Relaxed structures from a DFT study of the Σ41 (443)[1-10] symmetric tilt grain boundary in CsCl-type NiAl

They can include metastable forms and reference structures, such as a clean host or a free molecule. Learned potentials proposed many of the starting structures, and made any amorphous part.

One form of the boundary (52 Al and 52 Ni atoms), relaxed in r2SCAN:
104
Lattice="4.05 0 0 -2.025 12.9662 0 0 0 23.9251" pbc="T T T"
Al 3.037 0.637 0.103
Ni 1.012 8.827 0.43
Al 1.012 4.121 0.488
Ni -1.012 12.326 0.846
Al -1.012 7.58 1.047
Ni 3.037 2.892 1.154
Al 1.012 11.047 1.538
Ni 1.012 6.307 1.705
Al 1.012 1.597 1.762
Ni -1.012 9.786 2.29
Al 3.037 5.075 2.377
Ni 3.037 0.279 2.624
Al 1.012 8.529 2.827
Ni 1.012 3.786 2.926
Al -1.012 11.974 3.345
Ni -1.012 7.336 3.533
Al 3.037 2.533 3.664
Ni 1.012 1.274 4.046
Ni 1.012 10.688 3.95
Al 1.012 5.992 4.109
Ni 3.037 4.752 4.923
Al -1.012 9.653 5.018
Ni 1.012 8.189 5.177
Al 1.012 12.909 5.214
Al 1.012 3.432 5.325
Al -1.012 7.022 5.976
Ni 1.012 1.088 6.388
Ni 1.012 5.756 6.453
Ni 1.012 10.44 6.451
Al 3.037 2.324 6.806
Al -1.012 11.729 7.039
Al 1.012 8.119 7.558
Ni 1.012 3.518 7.675
Ni 3.037 0.006 7.785
Al 3.037 4.905 7.834
Ni -1.012 9.475 8.091
Al 1.012 1.306 8.676
Ni 1.012 5.949 8.895
Al 1.012 10.741 8.85
Ni 3.037 2.65 9.254
Al -1.012 7.276 9.325
Ni -1.012 12.022 9.572
Al 1.012 3.811 10.013
Ni 1.012 8.512 9.972
Al 3.037 0.345 10.309
Ni 3.037 5.108 10.512
Al -1.012 9.788 10.628
Ni 1.012 1.608 11.074
Al 1.012 6.341 11.237
Ni 1.012 11.039 11.301
Al 3.037 2.875 11.739
Ni -1.012 7.595 11.836
Al -1.012 12.329 12.065
Ni 1.012 4.139 12.393
Al 1.012 8.845 12.45
Ni 3.037 0.641 12.809
Al 3.037 5.387 13.01
Ni -1.012 10.074 13.117
Al 1.012 1.919 13.501
Ni 1.012 6.659 13.668
Al 1.012 11.369 13.724
Ni 3.037 3.181 14.253
Al -1.012 7.891 14.339
Ni -1.012 12.687 14.586
Al 1.012 4.437 14.789
Ni 1.012 9.18 14.889
Al 3.037 0.992 15.308
Ni 3.037 5.63 15.496
Al -1.012 10.434 15.626
Ni 1.012 2.278 15.913
Ni 1.012 11.693 16.009
Al 1.012 6.974 16.071
Ni -1.012 8.214 16.885
Al 3.037 3.313 16.98
Ni 1.012 4.777 17.14
Al 1.012 0.057 17.176
Al 1.012 9.535 17.287
Al 3.037 5.944 17.939
Ni 1.012 2.526 18.414
Ni 1.012 7.211 18.415
Ni 1.012 11.878 18.35
Al -1.012 10.643 18.769
Al 3.037 1.237 19.002
Al 1.012 4.847 19.52
Ni 1.012 9.449 19.637
Ni -1.012 12.96 19.747
Al -1.012 8.062 19.797
Ni 3.037 3.491 20.054
Al 1.012 11.661 20.639
Al 1.012 2.225 20.813
Ni 1.012 7.017 20.857
Ni -1.012 10.316 21.217
Al 3.037 5.69 21.288
Ni 3.037 0.944 21.535
Ni 1.012 4.454 21.934
Al 1.012 9.155 21.976
Al -1.012 12.621 22.271
Ni -1.012 7.858 22.475
Al 3.037 3.179 22.591
Ni 1.012 11.358 23.036
Al 1.012 6.626 23.2
Ni 1.012 1.928 23.263
Al -1.012 10.092 23.702
Ni 3.037 5.372 23.798

One form of the boundary (54 Al and 54 Ni atoms), relaxed in r2SCAN:
108
Lattice="4.05 0 0 -2.025 12.9662 0 0 0 24.9272" pbc="T T T"
Al 3.037 0.43 0.193
Ni 1.012 8.652 0.296
Al 1.012 3.921 0.578
Ni -1.012 12.12 0.811
Al -1.012 7.357 0.951
Ni 3.037 2.659 1.28
Al 1.012 10.858 1.456
Ni 1.012 6.132 1.71
Ni -1.012 9.556 1.848
Al 1.012 1.378 1.938
Al 3.037 4.854 2.414
Ni 3.037 0.104 2.685
Al 1.012 8.415 2.876
Ni 1.012 3.575 3.094
Al -1.012 11.693 3.172
Ni -1.012 7.062 3.367
Al 3.037 2.346 3.818
Al 1.012 5.896 4.204
Ni -1.012 9.344 4.219
Ni 1.012 0.994 4.264
Al 1.012 10.531 4.668
Ni 3.037 4.62 4.92
Al 1.012 3.349 5.522
Ni 1.012 8.202 5.515
Ni -1.012 11.696 5.518
Al 3.037 0.138 5.618
Al -1.012 6.878 5.853
Al -1.012 9.467 6.504
Ni 1.012 1.135 6.715
Ni 1.012 5.762 6.671
Ni 1.012 10.704 7.119
Al 3.037 2.472 7.154
Al -1.012 11.932 7.839
Ni 1.012 3.621 7.949
Al 1.012 8.206 7.97
Al 3.037 5.083 8.196
Ni 3.037 0.236 8.31
Ni -1.012 9.691 8.857
Al 1.012 1.463 9.065
Ni 1.012 6.118 9.25
Al 1.012 10.954 9.537
Ni 3.037 2.792 9.593
Al -1.012 7.439 9.84
Ni -1.012 12.209 10.221
Al 1.012 3.971 10.33
Ni 1.012 8.682 10.477
Al 3.037 0.524 10.798
Ni 3.037 5.249 10.939
Al -1.012 9.984 11.285
Ni 1.012 1.744 11.457
Al 1.012 6.533 11.669
Al 3.037 3.027 12.024
Ni 1.012 11.293 11.988
Ni -1.012 7.797 12.373
Al -1.012 12.536 12.656
Ni 1.012 4.315 12.759
Al 1.012 9.045 13.042
Ni 3.037 0.846 13.275
Al 3.037 5.61 13.415
Ni -1.012 10.307 13.743
Al 1.012 2.109 13.92
Ni 1.012 6.834 14.173
Ni 3.037 3.41 14.312
Al 1.012 11.588 14.401
Al -1.012 8.112 14.877
Ni -1.012 12.863 15.149
Al 1.012 4.551 15.34
Al 3.037 1.274 15.636
Ni 1.012 9.391 15.558
Ni 3.037 5.904 15.831
Al -1.012 10.62 16.281
Ni 3.037 3.623 16.683
Al 1.012 7.07 16.667
Ni 1.012 11.973 16.728
Al 1.012 2.435 17.131
Ni -1.012 8.346 17.384
Ni 3.037 1.271 17.982
Ni 1.012 4.764 17.979
Al 1.012 9.617 17.985
Al -1.012 12.828 18.081
Al 3.037 6.088 18.317
Al 3.037 3.499 18.968
Ni 1.012 7.204 19.135
Ni 1.012 11.831 19.178
Ni 1.012 2.262 19.583
Al -1.012 10.494 19.618
Al 3.037 1.034 20.303
Al 1.012 4.76 20.434
Ni 1.012 9.345 20.413
Al -1.012 7.884 20.66
Ni -1.012 12.73 20.774
Ni 3.037 3.275 21.32
Al 1.012 11.503 21.528
Ni 1.012 6.848 21.714
Al 1.012 2.012 22
Ni -1.012 10.175 22.057
Al 3.037 5.527 22.303
Ni 3.037 0.758 22.685
Al 1.012 8.995 22.794
Ni 1.012 4.284 22.94
Al -1.012 12.442 23.261
Ni -1.012 7.717 23.403
Al 3.037 2.982 23.749
Ni 1.012 11.222 23.92
Al 1.012 6.433 24.133
Ni 1.012 1.674 24.452
Al -1.012 9.939 24.487
Ni 3.037 5.169 24.837

One form of the boundary (110 Al and 110 Ni atoms), relaxed in r2SCAN:
220
Lattice="8.0999 0 0 -2.025 12.9662 0 0 0 25.2977" pbc="T T T"
Ni 2.022 9.638 0.175
Ni 6.078 9.638 0.175
Al 2.029 4.931 0.328
Al 6.072 4.943 0.333
Ni 6.075 0.184 0.407
Ni 2.025 0.256 0.419
Al 0.001 8.36 0.848
Al 4.05 8.362 0.838
Ni 0.004 3.624 0.873
Ni 4.047 3.623 0.874
Al 2.016 11.869 1.242
Al 6.084 11.87 1.242
Ni 2.025 7.118 1.511
Ni 6.076 7.118 1.51
Al 2.026 2.403 1.584
Al 6.074 2.39 1.574
Ni 4.05 10.578 1.934
Ni -0.001 10.567 1.955
Al 0.001 5.847 2.113
Al 4.05 5.85 2.109
Ni 0.004 1.157 2.182
Ni 4.046 1.151 2.188
Al 2.027 9.312 2.625
Al 6.073 9.312 2.626
Ni 2.027 4.606 2.75
Ni 6.074 4.607 2.751
Al -0.001 12.834 2.917
Al 4.051 12.836 2.9
Al 0 3.348 3.337
Al 4.051 3.348 3.337
Ni 0.001 8.027 3.326
Ni 4.049 8.033 3.323
Ni 2.025 11.544 3.672
Ni 6.075 11.541 3.674
Al 2.027 6.774 3.979
Al 6.073 6.776 3.974
Ni 2.026 2.101 4.065
Ni 6.075 2.099 4.054
Al 0 10.28 4.397
Al 4.05 10.278 4.395
Al 0.001 0.805 4.598
Al 4.049 0.805 4.6
Ni 0.001 5.511 4.612
Ni 4.048 5.511 4.614
Ni 2.019 8.995 5.085
Ni 6.08 8.991 5.09
Al 6.075 4.264 5.247
Al 2.024 4.262 5.261
Ni -0.001 12.566 5.39
Ni 4.051 12.564 5.378
Ni -0.001 2.943 5.675
Ni 4.051 2.943 5.677
Al 0.004 7.712 5.755
Al 4.045 7.727 5.756
Al 2.026 11.211 6.112
Al 6.073 11.211 6.113
Ni 2.027 6.456 6.517
Ni 6.072 6.477 6.492
Al 2.025 1.861 6.745
Al 6.075 1.879 6.729
Ni -0.007 0.481 6.929
Ni 4.057 0.48 6.929
Ni 0 9.908 6.877
Ni 4.05 9.936 6.895
Al -0.016 5.097 7.007
Al 4.066 5.094 7.006
Al 2.023 8.721 7.625
Al 6.077 8.723 7.627
Al 0 12.229 7.839
Al 4.05 12.287 7.846
Ni 0 2.747 8.103
Ni 4.049 2.742 8.104
Ni -0.002 7.397 8.113
Ni 4.051 7.392 8.111
Ni 2.024 11.057 8.539
Ni 6.075 11.059 8.542
Al 2.025 4.027 8.554
Al 6.074 3.983 8.599
Al 0.112 0.464 9.25
Al 3.936 0.461 9.251
Al 0 9.844 9.347
Al 4.049 9.776 9.315
Ni -0.006 5.195 9.379
Ni 4.055 5.19 9.377
Al 2.026 6.615 9.543
Al 6.073 6.612 9.539
Ni 6.074 1.662 9.605
Ni 2.024 1.85 9.672
Al -0.027 3.029 10.428
Al 4.076 3.028 10.428
Ni -0.002 12.25 10.409
Ni -0.002 7.668 10.588
Ni 4.051 7.668 10.599
Al 4.05 12.375 10.649
Ni 2.024 4.347 11.006
Ni 6.074 4.37 11.033
Al 2.03 9.006 11.044
Al 6.069 9.007 11.043
Ni -0.009 0.853 11.525
Ni 4.059 0.853 11.526
Al 0.001 5.537 11.738
Al 4.048 5.537 11.739
Ni 0 10.115 11.808
Ni 4.049 10.201 11.795
Al 2.025 2.069 12.107
Al 6.075 2.069 12.12
Ni 2.027 6.808 12.237
Ni 6.072 6.823 12.258
Al 1.945 11.521 12.284
Al 6.155 11.521 12.282
Ni -0.003 3.329 12.824
Ni 4.053 3.328 12.824
Al 0.003 8.023 12.982
Al 4.046 8.035 12.977
Ni 4.05 12.71 13.068
Ni 0 12.783 13.056
Al 2.025 4.604 13.486
Al 6.074 4.606 13.497
Ni 2.028 9.343 13.523
Ni 6.071 9.342 13.522
Al -0.009 1.096 13.891
Al 4.059 1.097 13.891
Ni -0.001 5.849 14.159
Ni 4.05 5.849 14.16
Al 0.001 10.576 14.223
Al 4.049 10.563 14.233
Ni 2.025 2.389 14.583
Ni 6.075 2.399 14.604
Al 2.025 7.116 14.758
Al 6.074 7.119 14.762
Ni 2.029 11.816 14.837
Ni 6.071 11.81 14.831
Al 0.002 3.655 15.275
Al 4.048 3.654 15.274
Ni 0.001 8.36 15.4
Ni 4.048 8.36 15.398
Al 2.024 0.13 15.549
Al 6.076 0.133 15.565
Ni 2.026 4.934 15.972
Ni 6.074 4.939 15.975
Al 2.024 9.618 15.986
Al 6.075 9.618 15.985
Ni 0 1.425 16.323
Ni 4.05 1.422 16.321
Al 0.002 6.19 16.623
Al 4.048 6.192 16.628
Ni 0 10.867 16.703
Ni 4.049 10.865 16.714
Al 2.025 2.688 17.044
Al 6.075 2.686 17.045
Al 2.026 12.161 17.249
Al 6.074 12.161 17.247
Ni 2.027 7.455 17.263
Ni 6.074 7.455 17.261
Ni -0.005 3.975 17.739
Ni 4.056 3.971 17.733
Al 0 8.703 17.896
Al 4.05 8.705 17.91
Ni 2.024 0.402 18.027
Ni 6.076 0.4 18.039
Ni 2.024 10.023 18.325
Ni 6.076 10.024 18.324
Al 2.029 5.239 18.405
Al 6.071 5.254 18.403
Al 0.002 1.755 18.762
Al 4.048 1.755 18.761
Ni 0.002 6.489 19.141
Ni 4.048 6.51 19.166
Al 0 11.087 19.378
Al 4.05 11.105 19.394
Ni 2.025 3.03 19.544
Ni 6.075 3.058 19.526
Ni 2.018 12.486 19.578
Ni 6.082 12.485 19.578
Al 2.009 7.872 19.655
Al 6.091 7.869 19.656
Al -0.002 4.243 20.276
Al 4.052 4.246 20.274
Al 2.025 0.679 20.495
Al 6.075 0.737 20.488
Ni 2.024 5.574 20.76
Ni 6.077 5.569 20.762
Ni 2.026 10.224 20.753
Ni 6.075 10.219 20.752
Ni 0 1.907 21.191
Ni 4.051 1.909 21.188
Al 4.05 8.94 21.203
Al 0.001 8.983 21.248
Al 2.139 12.505 21.899
Al 5.963 12.503 21.899
Al 6.075 3.122 21.995
Al 2.026 3.19 21.963
Ni 2.02 7.776 22.026
Ni 6.081 7.771 22.028
Al 0.002 6.354 22.187
Al 4.049 6.351 22.192
Ni 4.05 11.117 22.321
Ni 0.001 11.304 22.253
Ni 6.077 0.716 23.058
Al 1.999 9.939 23.077
Al 6.102 9.938 23.077
Ni 2.023 5.298 23.247
Ni 6.077 5.298 23.237
Al 2.024 0.592 23.298
Al 0.006 3.959 23.692
Al 4.045 3.96 23.693
Ni 0.001 8.596 23.682
Ni 4.05 8.619 23.655
Ni 2.016 12.114 24.175
Ni 6.084 12.113 24.174
Ni 2.026 2.766 24.444
Al 2.027 7.43 24.387
Al 6.074 7.429 24.387
Ni 6.075 2.851 24.457
Al 0 10.897 24.769
Al 4.05 10.897 24.755
Al -0.08 1.446 24.93
Al 4.13 1.445 24.932
Ni 0.003 6.143 24.907
Ni 4.048 6.158 24.885

One form of the boundary (52 Al and 52 Ni atoms), relaxed in r2SCAN:
104
Lattice="4.05 0 0 -2.025 12.9662 0 0 0 23.8932" pbc="T T T"
Al 2.025 3.446 0.002
Ni 0 11.733 0.053
Al 0 6.964 0.292
Ni 0 2.167 0.633
Al 2.025 10.448 0.628
Ni 2.025 5.672 1.059
Al 2.025 0.95 1.328
Ni 0 9.238 1.337
Al 0 4.401 1.76
Ni 2.025 12.599 1.799
Al 2.025 7.915 1.932
Ni 2.025 3.149 2.551
Al 0 11.43 2.578
Ni 0 6.622 2.821
Ni 2.025 10.115 3.006
Al 0 1.883 3.051
Al 2.025 5.352 3.592
Al 0 8.921 3.82
Ni 2.025 0.747 3.955
Ni 0 4.067 4.171
Ni 2.025 7.658 4.218
Al 2.025 12.341 4.152
Ni 0 1.559 5.398
Al 2.025 2.992 5.398
Al 0 6.431 5.398
Al 2.025 9.849 5.398
Ni 0 11.365 5.398
Ni 0 4.067 6.625
Ni 2.025 7.658 6.579
Al 2.025 12.341 6.645
Ni 2.025 0.747 6.842
Al 0 8.921 6.976
Al 2.025 5.352 7.205
Al 0 1.883 7.746
Ni 2.025 10.115 7.791
Ni 0 6.622 7.976
Ni 2.025 3.149 8.245
Al 0 11.43 8.218
Al 2.025 7.915 8.865
Al 0 4.401 9.036
Ni 2.025 12.599 8.998
Al 2.025 0.95 9.468
Ni 0 9.238 9.46
Ni 2.025 5.672 9.737
Ni 0 2.167 10.163
Al 2.025 10.448 10.169
Al 0 6.964 10.504
Ni 0 11.733 10.744
Al 2.025 3.446 10.795
Ni 2.025 8.263 11.263
Al 0 0 11.372
Ni 0 4.703 11.48
Al 0 9.52 11.949
Ni 2.025 1.234 12
Al 2.025 6.003 12.239
Al 0 2.518 12.575
Ni 2.025 10.799 12.58
Ni 0 7.294 13.006
Ni 2.025 3.728 13.284
Al 0 12.017 13.275
Ni 0 0.367 13.746
Al 2.025 8.565 13.707
Al 0 5.051 13.878
Al 2.025 1.536 14.525
Ni 0 9.818 14.498
Ni 2.025 6.345 14.768
Ni 0 2.851 14.953
Al 2.025 11.084 14.997
Al 0 7.614 15.538
Al 2.025 4.045 15.767
Ni 0 12.219 15.901
Al 0 0.625 16.098
Ni 2.025 8.899 16.118
Ni 0 5.308 16.164
Ni 2.025 1.601 17.345
Al 0 3.118 17.345
Al 2.025 6.535 17.345
Al 0 9.975 17.345
Ni 2.025 11.408 17.345
Ni 0 5.308 18.526
Al 0 0.625 18.592
Ni 2.025 8.899 18.572
Ni 0 12.219 18.789
Al 2.025 4.045 18.923
Al 0 7.614 19.152
Ni 0 2.851 19.737
Al 2.025 11.084 19.693
Ni 2.025 6.345 19.922
Al 2.025 1.536 20.165
Ni 0 9.818 20.192
Al 0 5.051 20.812
Ni 0 0.367 20.944
Al 2.025 8.565 20.983
Ni 2.025 3.728 21.406
Al 0 12.017 21.415
Ni 0 7.294 21.684
Al 0 2.518 22.115
Ni 2.025 10.799 22.11
Al 2.025 6.003 22.451
Ni 2.025 1.234 22.69
Al 0 9.52 22.741
Ni 0 4.703 23.21
Al 0 0 23.318
Ni 2.025 8.263 23.427

The cleaved cell (52 Al and 52 Ni atoms), relaxed in r2SCAN:
104
Lattice="4.05 0 0 -2.025 12.9662 0 0 0 36.9251" pbc="T T F"
Ni 1.013 1.079 6.552
Al 3.038 2.294 6.904
Ni 1.013 10.441 6.95
Al -1.012 11.736 7.299
Ni 1.013 3.48 7.706
Al 1.013 8.202 7.752
Ni 3.038 0.023 7.999
Al 3.038 4.798 8.122
Ni -1.012 9.512 8.404
Al 1.013 1.301 8.793
Ni 1.013 5.977 8.891
Al 1.013 10.793 9.178
Ni 3.038 2.575 9.419
Al -1.012 7.265 9.439
Ni -1.012 12.054 9.837
Al 1.013 3.814 10.065
Ni 1.013 8.51 10.179
Al 3.038 0.359 10.504
Ni 3.038 5.091 10.644
Al -1.012 9.796 10.863
Ni 1.013 1.618 11.214
Al 1.013 6.328 11.334
Ni 1.013 11.084 11.565
Al 3.038 2.88 11.876
Ni -1.012 7.582 11.973
Al -1.012 12.36 12.289
Ni 1.013 4.139 12.494
Al 1.013 8.842 12.639
Ni 3.038 0.668 13.004
Al 3.038 5.382 13.139
Ni -1.012 10.092 13.318
Al 1.013 1.938 13.656
Ni 1.013 6.652 13.809
Al 1.013 11.389 13.945
Ni 3.038 3.182 14.398
Al -1.012 7.892 14.48
Ni -1.012 12.713 14.795
Al 1.013 4.442 14.92
Ni 1.013 9.181 15.084
Al 3.038 1.011 15.497
Ni 3.038 5.63 15.627
Al -1.012 10.453 15.815
Ni 1.013 2.298 16.076
Al 1.013 6.969 16.218
Ni 1.013 11.714 16.213
Ni -1.012 8.22 17.001
Al 3.038 3.326 17.142
Ni 1.013 4.785 17.29
Al 1.013 0.077 17.365
Al 1.013 9.538 17.474
Al 3.038 5.961 18.072
Ni 1.013 11.894 18.541
Ni 1.013 2.542 18.588
Ni 1.013 7.219 18.57
Al -1.012 10.661 18.961
Al 3.038 1.254 19.184
Al 1.013 4.852 19.678
Ni 1.013 9.458 19.816
Ni 1.013 0.012 19.941
Al -1.012 8.064 19.962
Ni 3.038 3.492 20.267
Al 1.013 11.666 20.821
Al 1.013 2.232 21.001
Ni 1.013 7.02 21.017
Ni -1.012 10.321 21.404
Al 3.038 5.692 21.46
Ni 3.038 0.952 21.72
Ni 1.013 4.447 22.104
Al 1.013 9.152 22.149
Al -1.012 12.627 22.456
Ni -1.012 7.86 22.637
Al 3.038 3.178 22.794
Ni 1.013 11.36 23.205
Al 1.013 6.624 23.357
Ni 1.013 1.915 23.459
Al -1.012 10.1 23.866
Ni 3.038 5.366 23.974
Al 3.038 0.642 24.209
Ni 1.013 8.845 24.531
Al 1.013 4.105 24.611
Ni -1.012 12.331 24.945
Al -1.012 7.585 25.118
Ni 3.038 2.869 25.299
Al 1.013 11.063 25.647
Ni 1.013 6.326 25.766
Al 1.013 1.584 25.958
Ni -1.012 9.796 26.34
Al 3.038 5.055 26.438
Ni 3.038 0.319 26.67
Al 1.013 8.532 26.938
Ni 1.013 3.78 27.089
Al -1.012 11.985 27.479
Ni -1.012 7.283 27.55
Al 3.038 2.528 27.838
Ni 1.013 10.693 28.08
Al 1.013 6.011 28.156
Ni 1.013 1.275 28.366
Ni 3.038 4.743 28.884
Al -1.012 9.503 28.854
Al 3.038 0.035 29.079
Ni 1.013 8.161 29.285
Al 1.013 3.437 29.546
Al -1.012 6.957 30.071
Ni 1.013 5.686 30.373
